Relaxed surfaces of SrGa4O7 (C2/c)

Miller indices refer to the conventional cell with roughly a = 13.5 Å, b = 9.2 Å, c = 5.7 Å, beta = 105.8°. A slab's termination, or an adsorbate's site, needn't be the most stable one. Unless it was free, the lattice is the bulk crystal's, which may come from another functional.

A (110) slab (16 Ga, 28 O and 4 Sr atoms), relaxed in r2SCAN:
48
Lattice="5.7128 0 0 1.8385 7.9581 0 0 0 29.3642" pbc="T T F"
O 2.962 6.646 7.691
O 6.166 2.984 8.239
Ga 4.428 7.416 8.271
Sr 4.212 4.156 8.524
O 5.725 6.232 8.461
O 2.687 1.072 9.038
Ga 1.704 6.588 9.047
Ga 0.949 1.893 9.503
O 5.525 0.361 9.828
O 2.484 5.278 10.045
Ga 3.918 1.095 10.496
O 4.242 2.867 10.692
O 1.41 2.463 11.197
Ga 1.821 4.235 11.36
O 3.247 0.054 11.789
O 5.882 4.983 11.899
Ga 4.674 3.617 12.3
O 3.009 4.328 12.826
Ga 5.785 6.638 12.752
Sr 1.446 0.998 13.265
O 1.722 6.989 13.45
O 5.306 2.614 13.652
Ga 2.917 5.72 14.069
O 4.573 6.499 14.142
O 2.979 1.459 15.223
Ga 4.634 2.238 15.296
O 2.246 5.344 15.712
O 5.83 0.969 15.914
Sr 6.105 6.96 16.099
O 4.542 3.63 16.539
Ga 1.767 1.32 16.612
Ga 2.877 4.341 17.064
O 1.669 2.975 17.465
O 4.304 7.905 17.575
Ga 5.73 3.723 18.004
O 6.141 5.495 18.167
O 3.309 5.092 18.672
Ga 3.633 6.863 18.868
O 5.068 2.68 19.319
O 2.026 7.597 19.536
Ga 6.603 6.065 19.862
Ga 5.848 1.37 20.317
O 4.864 6.886 20.326
Sr 3.339 3.802 20.84
O 1.827 1.726 20.903
Ga 3.123 0.542 21.093
O 1.386 4.974 21.125
O 4.59 1.313 21.673

A (100) slab (24 Ga, 42 O and 6 Sr atoms), relaxed in r2SCAN:
72
Lattice="5.7128 0 0 0 9.2149 0 0 0 34.8659" pbc="T T F"
O 3.297 4.712 8.16
Sr 4.356 6.934 8.537
O 3.238 9.097 9.037
O 5.31 2.214 9.09
Ga 4.385 3.692 9.267
O 0.198 8.529 9.305
Ga 1.944 4.92 9.487
Ga 4.728 0.658 9.762
O 0.068 4.98 9.916
O 2.405 6.61 9.926
Ga 1.863 8.364 9.956
O 2.866 3.566 10.4
O 4.544 0.605 11.67
O 1.694 8.872 11.733
Ga 0.083 5.397 11.872
Ga 2.936 3.717 12.222
O 5.119 7.001 12.394
O 1.693 5.014 12.647
Ga 0.037 8.69 12.58
Ga 2.964 0.58 12.7
O 4.617 4.241 12.688
O 2.421 2.24 13.106
Sr 3.326 6.321 14.145
O 0.348 0.287 14.183
O 3.3 8.819 14.203
Sr 0.368 2.875 14.275
Ga 3.661 0.513 15.748
O 1.971 4.166 15.72
O 4.827 4.978 15.683
O 1.436 6.942 15.663
Ga 0.786 8.619 15.716
O 4.324 2.183 15.878
Ga 3.617 3.771 16.406
Ga 0.763 5.409 16.362
O 1.987 0.524 16.616
O 4.852 8.575 16.645
O 3.529 4.083 18.249
O 0.663 5.247 18.221
Ga 1.898 0.837 18.46
Ga 4.752 8.413 18.504
O 1.191 2.424 18.988
O 3.544 0.442 19.146
Ga 1.855 4.094 19.118
Ga 4.729 5.204 19.15
O 4.079 6.88 19.203
O 0.688 8.845 19.183
Sr 5.147 1.733 20.591
O 5.167 4.32 20.683
O 2.215 5.003 20.663
Sr 2.19 7.501 20.721
O 3.094 2.368 21.76
O 0.899 0.367 22.178
Ga 2.552 4.028 22.166
O 3.822 8.809 22.219
Ga 5.478 5.133 22.286
O 0.397 6.821 22.472
Ga 2.579 0.89 22.643
Ga 5.432 8.425 22.993
O 3.821 4.95 23.133
O 0.971 4.003 23.196
O 2.649 1.041 24.466
Ga 3.652 5.459 24.91
O 3.11 7.213 24.94
O 5.447 8.843 24.95
Ga 0.788 3.95 25.104
Ga 3.572 8.903 25.379
Ga 1.13 0.915 25.599
O 5.318 5.294 25.561
O 0.206 2.393 25.776
O 2.277 4.725 25.829
Sr 1.159 6.889 26.329
O 2.218 9.11 26.706

A (11-1) slab (24 Ga, 42 O and 6 Sr atoms), relaxed in r2SCAN with the first 30 atoms held:
72
Lattice="8.1677 0 0 1.6836 8.6895 0 0 0 30.4478" pbc="T T F"
O 3.611 0.197 12.064
O 7.872 3.897 12.293
Sr 8.174 0.997 12.513
Sr 5.59 4.596 13.122
O 5.892 1.695 13.342
O 1.985 5.395 13.571
Ga 4.951 8.215 13.782
Ga 8.833 4.1 13.86
O 3.137 8.046 13.853
O 6.053 6.833 14.109
O 1.207 2.398 14.183
Ga 2.314 6.753 14.84
Ga 5.204 1.852 15.029
O 3.619 0.858 15.072
O 7.702 4.759 15.138
O 4.775 3.63 15.31
Ga 7.274 6.536 15.419
O 8.859 7.531 15.376
Ga 1.996 1.636 15.607
O 6.425 1.556 16.338
O 3.103 5.991 16.265
O 1.173 0.343 16.595
Ga 3.644 4.289 16.587
Ga 7.527 0.174 16.665
O 2.325 2.993 16.877
O 6.586 6.693 17.106
Sr 6.888 3.793 17.326
Sr 4.304 7.392 17.935
O 4.606 4.492 18.155
O 8.866 8.192 18.384
O 8.061 6.775 8.648
O 3.382 2.546 8.73
Sr 2.411 6.567 8.726
O 4.761 5.325 9.012
Ga 6.651 5.549 9.179
O 7.474 3.974 9.283
O 4.151 8.244 9.427
Ga 2.39 1.353 9.557
Ga 3.923 3.891 9.844
Ga 8.042 7.697 10.27
O 2.14 4.691 10.414
O 1.072 1.937 10.586
Ga 8.643 3.676 10.598
O 6.175 0.744 10.653
O 6.599 6.613 10.786
Ga 4.967 7.444 10.886
O 1.53 7.38 11.064
O 4.446 3.184 11.422
Ga 4.972 1.485 11.772
Ga 2.344 5.942 11.836
O 4.125 6.184 11.857
O 8.353 2.205 18.591
Ga 1.966 2.447 18.612
Ga 7.506 6.904 18.676
O 8.032 5.204 19.025
O 2.78 1.009 19.384
Ga 7.51 0.944 19.562
O 5.879 1.776 19.662
Ga 3.835 4.712 19.85
O 6.302 7.644 19.795
O 3.239 6.452 19.861
O 2.17 3.698 20.033
Ga 4.436 0.692 20.178
Ga 8.555 4.498 20.604
Ga 1.92 7.036 20.891
O 0.159 0.145 21.021
O 5.003 4.415 21.165
Ga 5.826 2.839 21.269
O 7.716 3.064 21.436
Sr 1.899 1.822 21.722
O 9.095 5.843 21.718
O 4.416 1.614 21.8

A (11-1) slab (40 Ga, 70 O and 10 Sr atoms), relaxed in r2SCAN with the first 30 atoms held:
120
Lattice="8.1677 0 0 1.6836 8.6895 0 0 0 40.0734" pbc="T T F"
O 2.325 2.993 16.877
O 6.586 6.693 17.106
Sr 6.888 3.793 17.326
Sr 4.304 7.392 17.935
O 4.606 4.492 18.155
O 8.866 8.192 18.384
Ga 1.981 2.322 18.595
O 8.335 2.152 18.666
Ga 7.547 6.896 18.673
O 3.084 0.939 18.922
O 8.089 5.194 18.996
Ga 7.512 0.86 19.653
Ga 3.918 4.649 19.842
O 2.333 3.654 19.885
O 6.416 7.555 19.95
O 3.49 6.426 20.123
Ga 4.305 0.643 20.231
O 5.89 1.637 20.188
Ga 8.878 4.432 20.42
O 0.134 0.098 21.078
O 5.139 4.353 21.151
O 8.055 3.139 21.408
Ga 2.359 7.085 21.4
Ga 6.241 2.97 21.478
O 9.207 5.79 21.689
O 3.617 0.8 21.919
Sr 5.602 6.589 22.138
Sr 1.334 1.499 22.748
O 3.32 7.288 22.968
O 5.897 2.299 23.197
Sr 2.433 6.524 8.728
O 8.058 6.755 8.661
O 3.451 2.452 8.77
O 4.798 5.266 9.002
O 7.531 3.947 9.232
Ga 6.672 5.509 9.18
O 4.184 8.169 9.428
Ga 2.431 1.275 9.584
Ga 3.977 3.833 9.842
Ga 8.048 7.643 10.293
O 2.205 4.63 10.383
Ga 8.712 3.612 10.527
O 1.067 1.853 10.556
O 6.183 0.676 10.742
O 6.603 6.561 10.818
Ga 4.979 7.417 10.919
O 1.551 7.308 11.045
O 4.529 3.181 11.437
Ga 4.985 1.472 11.831
Ga 2.354 5.865 11.831
O 4.131 6.159 11.888
O 3.541 0.249 12.046
O 8.009 3.927 12.206
Sr 8.151 0.876 12.501
Sr 5.72 4.621 13.062
O 5.923 1.689 13.404
O 1.924 5.402 13.565
Ga 4.939 8.247 13.793
Ga 8.82 4.055 13.85
O 3.131 8.039 13.866
O 6.069 6.884 14.1
O 1.146 2.353 14.198
Ga 2.315 6.743 14.842
O 3.605 0.887 15.076
Ga 5.198 1.877 15.061
O 7.677 4.759 15.1
O 4.785 3.659 15.304
Ga 7.269 6.542 15.415
O 8.858 7.533 15.364
Ga 1.975 1.633 15.619
O 3.084 5.984 16.272
O 6.395 1.551 16.386
O 1.164 0.336 16.607
Ga 3.648 4.288 16.585
Ga 7.517 0.174 16.665
Ga 8.873 5.118 23.408
Ga 4.574 1.003 23.488
O 7.058 4.956 23.467
O 1.828 3.741 23.687
O 6.822 7.997 23.801
Ga 6.247 3.659 24.454
O 9.216 6.448 24.709
Ga 2.637 7.439 24.659
O 3.437 1.632 24.77
O 0.546 0.533 24.974
Ga 3.024 3.414 25.013
O 4.617 4.405 24.997
Ga 7.591 7.238 25.232
O 7.076 2.939 25.875
O 3.837 7.097 25.974
Ga 7.57 1.237 26.223
O 6.775 5.942 26.207
Ga 4.967 5.734 26.28
O 7.982 8.58 26.509
O 2.3 3.602 26.67
Sr 2.502 0.671 27.011
Sr 8.239 4.416 27.572
O 8.381 1.365 27.868
O 4.682 5.043 28.028
Ga 3.238 3.82 28.243
O 5.775 7.822 28.186
Ga 7.552 8.116 28.243
O 3.693 2.111 28.637
O 8.355 6.673 29.028
Ga 4.927 6.565 29.154
O 2.04 4.616 29.332
O 3.303 7.421 29.256
Ga 7.678 1.68 29.547
O 7.155 3.439 29.518
O 6.018 0.662 29.69
Ga 1.858 6.338 29.78
Ga 4.246 1.459 30.231
Ga 5.791 4.017 30.49
O 5.722 5.813 30.645
O 0.691 1.345 30.842
Ga 3.234 8.472 30.893
O 3.424 0.026 31.071
O 4.772 2.84 31.303
Sr 7.473 7.457 31.345
O 1.848 7.226 31.413

A (31-1) slab (24 Ga, 42 O and 6 Sr atoms), relaxed in r2SCAN with the first 26 atoms held:
72
Lattice="8.8511 0 0 -2.2963 10.5961 0 0 0 27.481" pbc="T T F"
O 6.631 2.404 11.795
O -1.023 7.922 12.044
O 4.887 7.452 12.497
Ga 0.352 9.132 12.499
O 1.535 5.321 12.831
O 4.745 0.527 12.957
Ga 1.153 3.519 12.999
Ga 6.55 7.39 13.303
O 1.924 0.009 13.409
Sr 4.325 4.767 13.51
Ga 7.086 2.163 13.6
O 2.721 2.868 13.64
O 1.5 8.273 13.585
O 7.684 0.484 13.841
Ga 3.319 1.189 13.88
O 6.609 5.676 13.896
Sr 3.784 9.182 13.971
O -0.37 3.343 14.072
Ga 1.558 6.559 14.178
O 5.66 2.825 14.524
Ga -1.896 10.43 14.482
O 6.574 8.628 14.649
Ga 7.756 4.816 14.982
O 3.222 6.497 14.984
O 0.28 6.026 15.437
O 3.774 0.948 15.686
O 5.738 4.321 8.54
O 3.632 9.733 8.531
O -0.553 6.866 9.107
Ga 6.946 5.544 9.174
O 8.122 1.484 9.315
Ga 5.098 10.386 9.425
O -2.047 9.685 9.731
Ga 4.768 3.71 9.883
O 5.856 6.902 9.887
Sr 1.815 0.922 10.005
Ga 2.659 9.197 9.996
O 4.215 2.023 10.206
Ga -1.521 8.034 10.158
O -0.924 4.519 10.312
O 2.78 7.422 10.334
Sr 1.206 5.652 10.436
Ga 8.021 2.754 10.58
O 0.977 9.655 10.784
Ga 4.363 6.759 10.891
O 3.962 4.91 10.974
O 3.988 10.186 11.019
Ga 5.333 1.118 11.371
O 0.864 2.732 11.372
O 0.69 0.62 16.109
Ga 5.071 2.234 16.11
O 4.12 3.762 16.462
O 4.146 9.039 16.507
Ga 3.746 7.189 16.59
O 7.132 4.294 16.697
Ga 2.384 0.598 16.901
Sr 6.903 8.297 17.045
O 5.328 6.527 17.147
O 0.181 9.429 17.169
O 6.19 1.33 17.275
Ga 0.778 5.915 17.323
Sr -0.261 2.43 17.476
Ga 5.45 4.751 17.485
O 2.252 7.047 17.594
Ga 3.34 10.238 17.598
O 1.304 4.263 17.75
Ga 3.01 3.563 18.056
O 2.283 1.868 18.166
Ga 1.162 8.405 18.307
O -0.19 7.083 18.374
O 2.37 9.627 18.941
O 4.477 4.215 18.95

A (311) slab (32 Ga, 56 O and 8 Sr atoms), relaxed in r2SCAN:
96
Lattice="10.8421 0 0 0.0628 10.9704 0 0 0 26.3226" pbc="T T F"
O 4.912 1.939 7.611
O 7.904 6.046 7.916
O 1.895 10.704 8.147
O 0.18 3.835 8.203
O 7.299 10.843 8.302
Ga 7.527 4.483 8.542
Ga 5.673 0.637 8.555
Sr 9.933 7.069 8.601
O 3.399 7.813 8.723
O 9.886 9.534 8.858
Ga 0.334 10.747 8.933
Ga 4.6 3.067 8.982
Ga 3.015 9.54 8.961
O 5.8 4.436 9.103
Sr 5.611 6.969 9.114
Ga 1.504 4.514 9.225
O 8.383 3.249 9.516
O 1.251 6.272 9.507
Ga 8.178 9.876 9.517
O 4.631 10.342 9.469
Ga 10.178 3.046 9.601
O 3.027 3.656 9.632
O 10.564 1.228 9.94
O 7.492 8.258 10.006
O 5.333 1.795 10.331
Ga 2.523 7.23 10.447
O 1.931 9.083 10.522
O 0.447 3.985 10.911
O 9.566 6.613 10.954
Ga 4.667 0.24 11.127
O 4.169 6.873 11.163
O 8.365 10.747 11.177
Sr 6.957 3.356 11.548
Ga 7.934 7.218 11.475
Ga 9.785 0.782 11.629
Ga 10.858 5.637 11.748
O 6.753 5.843 11.653
O 3.028 0.443 11.91
Sr 2.62 2.895 11.949
Ga 1.849 10.055 12.068
O 1.557 6.555 12.186
O 9.237 2.375 12.298
Ga 5.066 5.995 12.459
O 5.718 10.509 12.473
O 0.236 10.779 12.491
O 4.592 4.209 12.705
Ga 7.47 10.133 12.697
O 7.686 8.312 12.985
O 9.979 5.024 13.338
Ga 10.194 3.203 13.626
O 2.23 9.127 13.617
O 6.586 2.557 13.831
O 1.104 2.826 13.849
Ga 1.756 7.341 13.863
O 8.428 10.96 14.024
O 5.265 6.781 14.137
Ga 4.973 3.281 14.255
O 3.731 1.923 14.412
Sr 4.202 10.441 14.374
Ga 6.806 7.699 14.575
Ga 7.816 1.583 14.693
O 0.069 7.492 14.669
Ga 9.73 6.118 14.848
Sr 10.707 9.98 14.775
O 9.299 2.589 15.145
Ga 2.092 2.126 15.195
O 2.653 6.462 15.159
O 8.099 6.722 15.368
O 6.375 9.351 15.412
O 4.891 4.253 15.8
Ga 4.299 6.105 15.875
O 1.426 0.571 15.991
O 10.172 5.078 16.316
O 7.037 1.138 16.382
O 3.795 9.68 16.691
Ga 7.486 10.29 16.722
Ga 9.486 3.46 16.805
O 5.572 7.064 16.815
O 9.281 10.087 16.807
O 2.191 2.994 16.854
Ga 5.318 8.822 17.098
Sr 1.211 6.367 17.209
O 1.022 8.9 17.219
Ga 2.222 10.269 17.341
Ga 6.488 2.589 17.39
Ga 3.807 3.796 17.362
O 7.778 3.801 17.464
O 3.424 5.523 17.599
Sr 7.732 6.267 17.721
Ga 1.086 1.729 17.768
Ga 10.137 8.853 17.781
O 10.366 2.493 18.021
O 6.642 9.501 18.12
O 4.927 2.632 18.176
O 9.76 7.29 18.407
O 1.848 0.427 18.711

A (51-1) slab (40 Ga, 70 O and 10 Sr atoms), relaxed in r2SCAN:
120
Lattice="10.8421 0 0 -1.1355 12.4078 0 0 0 28.4713" pbc="T T F"
O 4.333 3.493 8.18
O 10.323 0.535 8.323
O 5.703 10.579 8.493
O 7.05 2.146 8.612
Ga -0.048 2.18 8.64
Ga 5.238 2.126 8.741
O 1.722 2.254 8.777
O 7.602 7.611 9.038
Sr 0.829 12.194 9.013
O 9.719 3.493 9.242
Ga 2.841 3.647 9.241
Ga 7.938 3.583 9.175
Ga 6.674 9.127 9.244
O -0.154 9.707 9.167
O 2.039 5.25 9.308
Sr 8.239 0.026 9.407
O 2.546 10.266 9.366
O 4.611 0.627 9.495
Ga 4.327 10.376 9.683
Ga 1.357 9.019 9.782
O 4.991 8.661 10.056
O 7.25 4.798 10.225
O 7.737 10.27 10.239
Ga 7.798 6.594 10.513
Ga 9.491 10.181 10.476
Ga 2.28 5.945 10.926
O -0.633 11.828 10.919
O 3.522 3.162 10.956
O 1.374 7.667 10.954
Ga 4.938 0.626 11.333
O 9.464 6.319 11.264
O 4.664 11.369 11.284
O 3.913 6.205 11.643
Ga 4.957 7.675 11.586
O 8.926 1.229 11.673
Sr 10.016 3.987 11.793
O 6.643 6.993 11.912
O 6.069 1.867 12.016
Sr 5.513 4.381 12.022
Ga -0.223 7.471 12.001
O 9.881 9.183 12.006
Ga 10.605 0.571 12.104
O 0.733 2.109 12.198
Ga 2.52 2.366 12.248
O 1.35 5.021 12.22
O 3.316 0.631 12.256
Ga 7.668 1.793 12.904
O 4.486 8.836 12.919
Ga 4.993 10.591 12.977
O 8.008 3.581 13.228
Ga -0.633 10.203 13.533
O 6.712 10.524 13.57
O 9.358 11.896 13.641
O 0.394 7.285 13.694
O 1.153 10.42 13.689
Ga 2.118 11.957 13.794
O 2.893 3.23 13.915
Ga 1.944 4.886 13.931
Sr 7.094 8.107 14.076
O 3.867 11.498 14.086
O 5.776 5.056 14.385
Sr 2.55 8.448 14.396
Ga 7.7 11.669 14.54
O 7.887 0.916 14.557
Ga 7.526 4.598 14.677
O 0.286 4.658 14.83
O 8.491 6.134 14.782
O 9.25 9.27 14.777
O 2.932 6.031 14.901
Ga -0.566 6.351 14.938
O 2.771 0.566 15.243
Ga 4.65 5.964 15.495
Ga 3.111 2.354 15.567
O 5.157 7.718 15.552
Ga 8.259 1.781 16.223
O 7.464 3.516 16.216
O 10.046 2.037 16.273
O 8.294 11.533 16.252
Ga 0.174 3.575 16.367
Sr 4.131 12.174 16.449
O 4.71 2.28 16.455
O -0.237 7.371 16.465
Ga 9.866 9.084 16.47
O 3.001 9.561 16.56
Sr 0.763 0.159 16.679
O 1.854 2.917 16.798
O 5.731 10.35 16.828
Ga 4.687 8.879 16.886
Ga 5.841 3.52 17.138
O 4.98 5.186 17.187
O 0.18 10.235 17.208
O 7.257 0.985 17.515
O 8.27 8.888 17.517
Ga 7.364 10.609 17.545
O 10.277 4.726 17.553
Ga 0.152 6.373 17.995
Ga 1.846 9.961 17.958
O 1.906 6.284 18.232
O 2.394 11.756 18.246
O 4.653 7.893 18.416
Ga 8.287 7.535 18.69
Ga 5.317 6.178 18.789
O 6.168 3.52 18.976
Sr 2.54 4.12 19.065
O 7.098 6.289 19.105
Ga 7.938 0.499 19.23
O 1.06 0.654 19.23
Ga 2.969 7.427 19.227
O 7.604 11.305 19.164
Ga 2.841 0.564 19.296
O 9.797 6.847 19.304
O 2.042 8.943 19.433
Sr 8.815 4.361 19.458
O 9.058 1.892 19.695
Ga 5.541 2.02 19.731
Ga -0.015 1.967 19.832
O 3.729 2.001 19.86
O 3.941 5.976 19.978
O 0.457 3.612 20.149
O 6.447 0.653 20.291

A (10-1) slab (32 Ga, 56 O and 8 Sr atoms), relaxed in r2SCAN with the first 38 atoms held:
96
Lattice="9.2149 0 0 0 13.136 0 0 0 26.0673" pbc="T T F"
O 8.795 1.471 10.954
O 5.027 8.039 10.954
O 6.981 4.962 11.165
O 6.841 11.53 11.165
O 2.374 1.606 11.46
O 2.234 8.174 11.46
O 4.188 5.097 11.671
O 0.42 11.665 11.671
O 0.576 4.172 11.843
O 4.031 10.74 11.843
Ga 0.812 2.326 12.038
Ga 3.795 8.894 12.038
Ga 4.051 1.693 12.103
Ga 0.557 8.261 12.103
O 4.929 0.221 12.724
Sr 7.494 0.221 12.724
Sr 6.328 6.789 12.724
O 8.893 6.789 12.724
Ga 0.557 5.317 13.344
Ga 4.051 11.885 13.344
Ga 3.795 4.685 13.409
Ga 0.812 11.253 13.409
O 4.031 2.839 13.604
O 0.576 9.407 13.604
O 0.42 1.913 13.776
O 4.188 8.481 13.776
O 2.234 5.405 13.987
O 2.374 11.973 13.987
O 6.841 2.049 14.282
O 6.981 8.617 14.282
O 5.027 5.54 14.493
O 8.795 12.108 14.493
O 8.639 4.615 14.665
O 5.184 11.183 14.665
Ga 5.164 2.136 14.925
Ga 8.403 2.768 14.86
Ga 8.658 8.704 14.925
Ga 5.419 9.336 14.86
O 2.219 4.41 7.896
O 2.388 10.978 7.896
O 3.883 1.915 8.05
Ga 3.859 3.653 8.122
O 0.725 8.483 8.05
Ga 0.749 10.221 8.122
O 0.623 1.493 8.235
Ga 0.95 3.232 8.169
O 3.985 8.061 8.235
Ga 3.657 9.8 8.169
O 6.77 1.094 8.575
O 7.052 7.662 8.575
O 4.846 4.837 8.964
O 8.976 11.405 8.964
O 8.619 3.672 9.051
O 5.203 10.24 9.051
Ga 5.116 1.199 9.215
Ga 8.244 1.759 9.25
Ga 8.707 7.767 9.215
Ga 5.579 8.327 9.25
Sr 2.85 6.434 9.776
Sr 1.758 13.002 9.776
O 0.351 6.303 9.873
O 4.256 12.871 9.873
Ga 8.646 4.87 10.491
Ga 5.177 11.438 10.491
Ga 5.421 4.247 10.621
Ga 8.401 10.815 10.621
O 5.169 2.39 10.752
O 8.653 8.958 10.752
Sr 1.728 0.383 15.822
Sr 2.879 6.951 15.822
O 4.375 0.787 15.887
O 0.232 7.355 15.887
Ga 5.42 5.103 16.268
Ga 8.744 5.664 16.262
Ga 8.402 11.671 16.268
Ga 5.078 12.232 16.262
O 5.111 3.277 16.379
O 8.712 9.845 16.379
O 9.006 2.453 16.598
O 4.816 9.021 16.598
O 7.074 5.674 16.87
O 6.748 12.242 16.87
Ga 1.27 3.394 17.134
O 1.068 5.127 17.12
Ga 3.337 9.962 17.134
O 3.539 11.695 17.12
O 4.381 6.057 17.368
O 0.227 12.625 17.368
O 2.528 2.227 17.504
O 2.08 8.795 17.504
Ga 4.347 2.036 17.598
Ga 0.26 8.604 17.598
Sr 7.71 0.915 18.219
Sr 6.113 7.483 18.219
O 5.499 1.428 18.725
O 8.323 7.996 18.725

A (22-1) slab (32 Ga, 56 O and 8 Sr atoms), relaxed in r2SCAN:
96
Lattice="8.1677 0 0 0.3977 12.4533 0 0 0 29.4516" pbc="T T F"
O 6.316 6.54 7.982
O 4.7 8.949 8.442
O 4.393 12.094 8.378
Ga 6.489 8.23 8.669
O 7.027 10.005 8.689
Ga 5.336 10.747 8.906
Ga 5.336 5.513 9.035
Sr 3.623 1.699 9.137
O 1.101 2.098 9.374
Ga 3.512 8.038 9.368
O 5.385 3.776 9.475
O 3.794 6.3 9.62
O 0.853 5.322 10.185
O 6.071 0.837 10.252
Ga 7.9 1.187 10.309
O 7.101 7.851 10.352
Ga 1.104 3.568 10.512
O 2.535 8.924 10.548
Sr 8.374 9.865 10.902
O 5.071 10.674 10.921
Ga 6.156 3.526 11.137
Ga 7.848 6.378 11.057
O 0.926 12.189 11.053
O 7.814 2.767 11.417
O 2.663 3.641 11.492
Ga 5.491 12.406 11.548
O 3.376 0.837 11.727
O 6.378 5.344 11.657
Ga 3.724 9.7 11.822
Sr 2.874 6.094 11.967
Ga 2.201 12.397 12.33
O 5.336 2.693 12.507
O 0.68 7.04 12.46
Ga 3.55 2.53 12.595
O 4.214 8.171 12.691
O 2.694 10.733 12.895
O 6.157 12.273 13.216
O 7.817 9.75 13.373
Ga 6.208 5.406 13.534
O 4.415 5.197 13.718
O 1.075 0.797 13.78
Ga 8.174 7.996 13.841
Sr 6.932 1.792 14.204
O 6.56 7.121 14.237
Ga 6.653 10.87 14.232
O 7.356 4.242 14.273
Ga 4.95 8.08 14.33
O 3.201 2.671 14.421
O 5.365 9.782 15.03
Ga 3.615 4.374 15.122
Ga 1.912 1.583 15.22
O 2.005 5.332 15.215
O 1.21 8.211 15.179
Sr 1.634 10.662 15.248
Ga 0.391 4.458 15.611
O 4.151 7.257 15.733
O 7.49 11.656 15.672
Ga 2.358 7.047 15.918
O 0.748 2.704 16.079
O 2.408 0.18 16.236
O 5.872 1.72 16.557
O 4.352 4.283 16.761
O 3.229 9.76 16.945
Ga 5.015 9.923 16.857
O 7.886 5.413 16.992
Ga 6.364 0.057 17.122
Sr 5.691 6.359 17.484
Ga 4.841 2.754 17.63
O 5.189 11.617 17.724
O 2.187 7.109 17.795
Ga 3.074 0.047 17.904
O 5.902 8.812 17.96
O 0.751 9.686 18.035
Ga 2.409 8.927 18.315
O 7.639 0.264 18.399
Ga 0.717 6.075 18.394
O 3.494 1.779 18.53
Sr 0.191 2.588 18.55
O 6.03 3.529 18.903
Ga 7.462 8.885 18.94
O 1.464 4.602 19.1
Ga 0.665 11.266 19.142
O 2.494 11.617 19.199
O 7.712 7.132 19.267
O 4.771 6.153 19.832
O 3.18 8.677 19.976
Ga 5.054 4.415 20.084
O 7.464 10.356 20.077
Sr 4.942 10.754 20.314
Ga 3.229 6.94 20.417
Ga 3.229 1.706 20.546
O 1.538 2.449 20.763
Ga 2.076 4.223 20.783
O 3.865 3.505 21.01
O 4.172 0.359 21.073
O 2.25 5.913 21.469

A (22-1) slab (48 Ga, 84 O and 12 Sr atoms), relaxed in r2SCAN:
144
Lattice="8.1677 0 0 0.3977 12.4533 0 0 0 36.1681" pbc="T T F"
O 6.364 6.556 7.961
O 4.741 8.965 8.415
O 4.438 12.11 8.379
Ga 6.526 8.24 8.667
O 7.068 10.012 8.703
Ga 5.375 10.758 8.906
Ga 5.382 5.519 9.003
Sr 3.647 1.713 9.144
Ga 3.549 8.038 9.319
O 1.1 2.113 9.364
O 5.436 3.791 9.473
O 3.824 6.296 9.559
O 0.849 5.34 10.201
O 6.07 0.868 10.281
Ga 7.903 1.203 10.305
O 7.085 7.85 10.365
Ga 1.114 3.582 10.502
O 2.574 8.887 10.528
Sr 8.413 9.847 10.924
O 5.091 10.675 10.918
O 0.924 12.195 11.028
Ga 6.177 3.534 11.149
Ga 7.841 6.387 11.088
O 7.838 2.776 11.43
O 2.699 3.652 11.441
Ga 5.502 12.403 11.564
O 3.391 0.852 11.712
O 6.398 5.338 11.702
Ga 3.752 9.682 11.805
Sr 2.876 6.129 11.909
Ga 2.21 12.417 12.291
O 5.35 2.725 12.531
O 0.685 7.07 12.47
Ga 3.562 2.551 12.575
O 4.194 8.168 12.718
O 2.676 10.732 12.818
O 6.124 12.268 13.249
O 7.779 9.745 13.362
Ga 6.172 5.391 13.569
O 4.363 5.247 13.7
O 1.095 0.806 13.753
Ga 8.14 8.001 13.854
Sr 6.951 1.778 14.213
O 6.539 7.111 14.248
Ga 6.629 10.852 14.261
O 3.178 2.703 14.389
O 7.289 4.246 14.384
Ga 4.921 8.046 14.366
O 5.299 9.777 15.026
Ga 3.554 4.411 15.09
Sr 1.708 10.668 15.135
Ga 1.928 1.586 15.204
O 1.167 8.249 15.197
O 1.942 5.355 15.273
O 7.597 11.664 15.61
Ga 0.352 4.458 15.697
O 4.104 7.248 15.789
Ga 2.299 7.08 15.956
O 0.785 2.699 16.097
O 2.473 0.152 16.156
O 6.063 1.738 16.654
O 4.357 4.273 16.685
Ga 4.959 9.807 16.877
O 3.144 9.697 17.015
Ga 6.497 0.001 17.104
O 7.856 5.262 17.197
O 5.313 11.543 17.532
Ga 4.944 2.822 17.605
Sr 5.572 6.226 17.651
O 6.055 8.659 17.725
O 1.99 7.126 17.805
Ga 3.684 12.447 17.752
O 7.709 0.219 18.443
O 3.606 1.752 18.363
Ga 2.309 8.885 18.416
Sr 8.192 2.652 18.517
Ga 0.652 6.056 18.563
O 0.68 9.789 18.636
O 5.908 3.616 18.971
Ga 7.266 8.877 19.064
O 2.85 11.634 19.154
Ga 1.034 11.524 19.291
O 1.239 4.605 19.483
O 7.701 7.14 19.514
O 3.123 8.726 20.012
O 4.811 6.179 20.071
Ga 3.297 1.798 20.212
O 1.492 1.63 20.38
Ga 5.244 4.42 20.471
O 6.565 9.668 20.558
O 3.654 3.523 20.896
O 4.429 0.629 20.971
Ga 3.668 7.292 20.964
Sr 4.286 10.663 21.033
Ga 2.042 4.467 21.078
O 0.695 11.555 21.142
Ga 0.675 0.832 21.802
O 6.474 4.632 21.784
O 2.418 6.175 21.779
O 7.225 1.767 21.92
Ga 7.532 10.479 21.907
Sr 6.813 7.1 21.955
Ga 5.623 0.877 22.314
O 4.501 8.072 22.415
O 1.233 3.631 22.468
Ga 7.592 3.487 22.599
O 6.383 11.586 22.806
O 8.037 9.063 22.919
O 3.318 10.599 23.35
O 1.402 0.71 23.45
O 0.246 6.153 23.637
Ga 2.034 6.327 23.593
O 4.911 1.808 23.698
Ga 3.783 8.914 23.877
Sr 2.72 2.749 24.259
Ga 2.242 11.649 24.363
O 7.366 3.54 24.466
O 2.205 8.026 24.456
Ga 0.491 8.928 24.604
O 2.897 5.226 24.727
O 5.926 6.102 24.738
Ga 7.587 5.344 25.019
Ga 5.922 2.491 25.08
O 5.07 9.137 25.14
Sr 5.748 11.485 25.244
O 0.902 10.656 25.25
O 3.42 12.445 25.641
Ga 4.482 5.296 25.666
O 6.679 1.028 25.803
Ga 5.861 7.675 25.864
O 7.694 8.01 25.887
O 4.747 3.538 25.967
O 1.772 2.582 26.609
O 8.328 5.087 26.695
Ga 2.047 0.84 26.849
O 4.496 6.765 26.804
Sr 1.949 7.165 27.024
Ga 0.214 3.359 27.165
Ga 0.618 10.573 27.262
Ga 7.238 0.638 27.501
O 7.093 11.319 27.465
O 1.555 9.221 27.789
O 1.253 12.366 27.753
O 7.4 2.322 28.207
